Relaxed structures from a DFT study of CH2C(CH)OH adsorbed on Ir(111)

They can include metastable forms and reference structures, such as a clean host or a free molecule. Learned potentials proposed many of the starting structures, and made any amorphous part.

A slab (C3H4Ir96O), relaxed in rev-vdW-DF2 with the first 64 atoms held:
104
Lattice="10.9144 0 0 -5.4572 9.4522 0 0 0 27.5" pbc="T T F"
Ir 1.364 0.788 6
Ir 4.093 0.788 6
Ir 6.822 0.788 6
Ir 9.55 0.788 6
Ir 0 3.151 6
Ir 2.729 3.151 6
Ir 5.457 3.151 6
Ir 8.186 3.151 6
Ir -1.364 5.514 6
Ir 1.364 5.514 6
Ir 4.093 5.514 6
Ir 6.822 5.514 6
Ir -2.729 7.877 6
Ir 0 7.877 6
Ir 2.729 7.877 6
Ir 5.457 7.877 6
Ir 0 0 8.228
Ir 2.729 0 8.228
Ir 5.457 0 8.228
Ir 8.186 0 8.228
Ir -1.364 2.363 8.228
Ir 1.364 2.363 8.228
Ir 4.093 2.363 8.228
Ir 6.822 2.363 8.228
Ir -2.729 4.726 8.228
Ir 0 4.726 8.228
Ir 2.729 4.726 8.228
Ir 5.457 4.726 8.228
Ir -4.093 7.089 8.228
Ir -1.364 7.089 8.228
Ir 1.364 7.089 8.228
Ir 4.093 7.089 8.228
Ir 0 1.575 10.456
Ir 2.729 1.575 10.456
Ir 5.457 1.575 10.456
Ir 8.186 1.575 10.456
Ir -1.364 3.938 10.456
Ir 1.364 3.938 10.456
Ir 4.093 3.938 10.456
Ir 6.822 3.938 10.456
Ir -2.729 6.301 10.456
Ir 0 6.301 10.456
Ir 2.729 6.301 10.456
Ir 5.457 6.301 10.456
Ir -4.093 8.665 10.456
Ir -1.364 8.665 10.456
Ir 1.364 8.665 10.456
Ir 4.093 8.665 10.456
Ir 1.364 0.788 12.684
Ir 4.093 0.788 12.684
Ir 6.822 0.788 12.684
Ir 9.55 0.788 12.684
Ir 0 3.151 12.684
Ir 2.729 3.151 12.684
Ir 5.457 3.151 12.684
Ir 8.186 3.151 12.684
Ir -1.364 5.514 12.684
Ir 1.364 5.514 12.684
Ir 4.093 5.514 12.684
Ir 6.822 5.514 12.684
Ir -2.729 7.877 12.684
Ir 0 7.877 12.684
Ir 2.729 7.877 12.684
Ir 5.457 7.877 12.684
Ir 2.74 0.013 14.91
Ir 5.464 0.006 14.897
Ir 6.806 2.346 14.92
Ir -1.36 2.355 14.907
Ir 1.376 2.361 14.896
Ir 4.094 2.361 14.922
Ir 0.016 4.715 14.9
Ir 2.745 4.711 14.914
Ir 5.456 4.707 14.915
Ir 8.188 4.713 14.892
Ir -4.086 7.081 14.902
Ir -1.352 7.099 14.906
Ir 1.375 7.083 14.906
Ir 4.101 7.078 14.893
Ir -5.447 9.448 14.895
Ir 2.731 9.45 14.896
Ir 0.024 1.557 17.077
Ir 8.208 1.56 17.085
Ir -1.343 3.928 17.08
Ir 1.373 3.922 17.075
Ir 6.876 3.938 17.066
Ir -2.706 6.284 17.078
Ir 0.024 6.272 17.082
Ir 2.746 6.304 17.078
Ir 5.482 6.307 17.077
Ir -4.098 8.636 17.082
Ir -1.337 8.593 17.069
Ir 1.4 8.642 17.083
Ir 4.11 8.656 17.08
Ir 2.713 1.552 17.178
Ir 5.493 1.572 17.211
Ir 4.118 3.972 17.174
C 3.954 1.136 18.729
C 4.348 3.591 19.241
H 3.911 0.185 19.296
C 4.764 2.171 19.318
H 3.357 3.745 19.696
H 5.094 4.248 19.706
H 5.951 0.969 20.245
O 5.652 1.898 20.314

A slab (C3H4Ir96O), relaxed in rev-vdW-DF2 with the first 64 atoms held:
104
Lattice="10.9144 0 0 -5.4572 9.4522 0 0 0 27.5" pbc="T T F"
Ir 1.364 0.788 6
Ir 4.093 0.788 6
Ir 6.822 0.788 6
Ir 9.55 0.788 6
Ir 0 3.151 6
Ir 2.729 3.151 6
Ir 5.457 3.151 6
Ir 8.186 3.151 6
Ir -1.364 5.514 6
Ir 1.364 5.514 6
Ir 4.093 5.514 6
Ir 6.822 5.514 6
Ir -2.729 7.877 6
Ir 0 7.877 6
Ir 2.729 7.877 6
Ir 5.457 7.877 6
Ir 0 0 8.228
Ir 2.729 0 8.228
Ir 5.457 0 8.228
Ir 8.186 0 8.228
Ir -1.364 2.363 8.228
Ir 1.364 2.363 8.228
Ir 4.093 2.363 8.228
Ir 6.822 2.363 8.228
Ir -2.729 4.726 8.228
Ir 0 4.726 8.228
Ir 2.729 4.726 8.228
Ir 5.457 4.726 8.228
Ir -4.093 7.089 8.228
Ir -1.364 7.089 8.228
Ir 1.364 7.089 8.228
Ir 4.093 7.089 8.228
Ir 0 1.575 10.456
Ir 2.729 1.575 10.456
Ir 5.457 1.575 10.456
Ir 8.186 1.575 10.456
Ir -1.364 3.938 10.456
Ir 1.364 3.938 10.456
Ir 4.093 3.938 10.456
Ir 6.822 3.938 10.456
Ir -2.729 6.301 10.456
Ir 0 6.301 10.456
Ir 2.729 6.301 10.456
Ir 5.457 6.301 10.456
Ir -4.093 8.665 10.456
Ir -1.364 8.665 10.456
Ir 1.364 8.665 10.456
Ir 4.093 8.665 10.456
Ir 1.364 0.788 12.684
Ir 4.093 0.788 12.684
Ir 6.822 0.788 12.684
Ir 9.55 0.788 12.684
Ir 0 3.151 12.684
Ir 2.729 3.151 12.684
Ir 5.457 3.151 12.684
Ir 8.186 3.151 12.684
Ir -1.364 5.514 12.684
Ir 1.364 5.514 12.684
Ir 4.093 5.514 12.684
Ir 6.822 5.514 12.684
Ir -2.729 7.877 12.684
Ir 0 7.877 12.684
Ir 2.729 7.877 12.684
Ir 5.457 7.877 12.684
Ir 0.012 0.012 14.906
Ir 2.73 0.014 14.914
Ir 5.459 -0.001 14.892
Ir 8.196 0.001 14.899
Ir -1.347 2.357 14.907
Ir 1.371 2.359 14.921
Ir 4.079 2.352 14.924
Ir 6.823 2.36 14.903
Ir -2.725 4.722 14.89
Ir 0.012 4.713 14.904
Ir 2.727 4.711 14.908
Ir 5.449 4.72 14.894
Ir -4.094 7.098 14.894
Ir -1.362 7.089 14.903
Ir 1.37 7.082 14.896
Ir 4.091 7.089 14.908
Ir 5.5 1.566 17.078
Ir 8.193 1.565 17.084
Ir 4.122 3.943 17.071
Ir 6.819 3.94 17.079
Ir -1.415 3.967 17.055
Ir -2.734 6.3 17.078
Ir 0.008 6.306 17.079
Ir 2.733 6.291 17.086
Ir 5.46 6.293 17.082
Ir -4.095 8.632 17.061
Ir -1.331 8.628 17.071
Ir 1.385 8.654 17.081
Ir 4.106 8.672 17.084
Ir 2.803 1.524 17.212
Ir 0.003 1.585 17.208
Ir 1.33 3.949 17.16
C 0.71 2.734 18.783
C 2.628 1.13 19.349
C 2.001 2.408 19.391
H 1.975 0.262 19.471
H -0.011 3.2 19.471
H 3.585 1.059 19.873
H 2.291 4.237 19.851
O 2.639 3.354 20.109

A slab (C3H4Ir96O), relaxed in rev-vdW-DF2 with the first 64 atoms held:
104
Lattice="10.9144 0 0 -5.4572 9.4522 0 0 0 27.5" pbc="T T F"
Ir 1.364 0.788 6
Ir 4.093 0.788 6
Ir 6.822 0.788 6
Ir 9.55 0.788 6
Ir 0 3.151 6
Ir 2.729 3.151 6
Ir 5.457 3.151 6
Ir 8.186 3.151 6
Ir -1.364 5.514 6
Ir 1.364 5.514 6
Ir 4.093 5.514 6
Ir 6.822 5.514 6
Ir -2.729 7.877 6
Ir 0 7.877 6
Ir 2.729 7.877 6
Ir 5.457 7.877 6
Ir 0 0 8.228
Ir 2.729 0 8.228
Ir 5.457 0 8.228
Ir 8.186 0 8.228
Ir -1.364 2.363 8.228
Ir 1.364 2.363 8.228
Ir 4.093 2.363 8.228
Ir 6.822 2.363 8.228
Ir -2.729 4.726 8.228
Ir 0 4.726 8.228
Ir 2.729 4.726 8.228
Ir 5.457 4.726 8.228
Ir -4.093 7.089 8.228
Ir -1.364 7.089 8.228
Ir 1.364 7.089 8.228
Ir 4.093 7.089 8.228
Ir 0 1.575 10.456
Ir 2.729 1.575 10.456
Ir 5.457 1.575 10.456
Ir 8.186 1.575 10.456
Ir -1.364 3.938 10.456
Ir 1.364 3.938 10.456
Ir 4.093 3.938 10.456
Ir 6.822 3.938 10.456
Ir -2.729 6.301 10.456
Ir 0 6.301 10.456
Ir 2.729 6.301 10.456
Ir 5.457 6.301 10.456
Ir -4.093 8.665 10.456
Ir -1.364 8.665 10.456
Ir 1.364 8.665 10.456
Ir 4.093 8.665 10.456
Ir 1.364 0.788 12.684
Ir 4.093 0.788 12.684
Ir 6.822 0.788 12.684
Ir 9.55 0.788 12.684
Ir 0 3.151 12.684
Ir 2.729 3.151 12.684
Ir 5.457 3.151 12.684
Ir 8.186 3.151 12.684
Ir -1.364 5.514 12.684
Ir 1.364 5.514 12.684
Ir 4.093 5.514 12.684
Ir 6.822 5.514 12.684
Ir -2.729 7.877 12.684
Ir 0 7.877 12.684
Ir 2.729 7.877 12.684
Ir 5.457 7.877 12.684
Ir -1.355 2.364 14.897
Ir 1.38 2.358 14.896
Ir 4.094 2.379 14.914
Ir 6.821 2.364 14.896
Ir -2.722 4.722 14.91
Ir 0.012 4.738 14.918
Ir 2.73 4.729 14.9
Ir 5.448 4.72 14.897
Ir -4.083 7.076 14.903
Ir -1.343 7.074 14.92
Ir 1.367 7.077 14.916
Ir 4.106 7.077 14.887
Ir -5.452 9.442 14.898
Ir -2.721 9.445 14.897
Ir 0.001 9.447 14.903
Ir 2.732 9.444 14.896
Ir 0.001 1.549 17.076
Ir 2.745 1.514 17.068
Ir 5.467 1.576 17.088
Ir 8.197 1.575 17.081
Ir -1.367 3.917 17.079
Ir 1.347 3.856 17.125
Ir 6.801 3.93 17.086
Ir -2.712 6.285 17.086
Ir 5.489 6.297 17.077
Ir 2.749 6.356 17.109
Ir -4.084 8.646 17.082
Ir -1.349 8.651 17.082
Ir 1.369 8.702 17.071
Ir 4.107 8.661 17.072
Ir 4.076 3.95 17.229
Ir 0.035 6.287 17.227
C 2.565 4.263 18.718
C 2.277 5.675 19.109
C 0.838 6.1 19.217
H 2.709 3.536 19.536
H 0.208 5.349 19.717
H 0.767 7.075 19.716
H 4.005 5.965 19.918
O 3.081 6.251 20.076
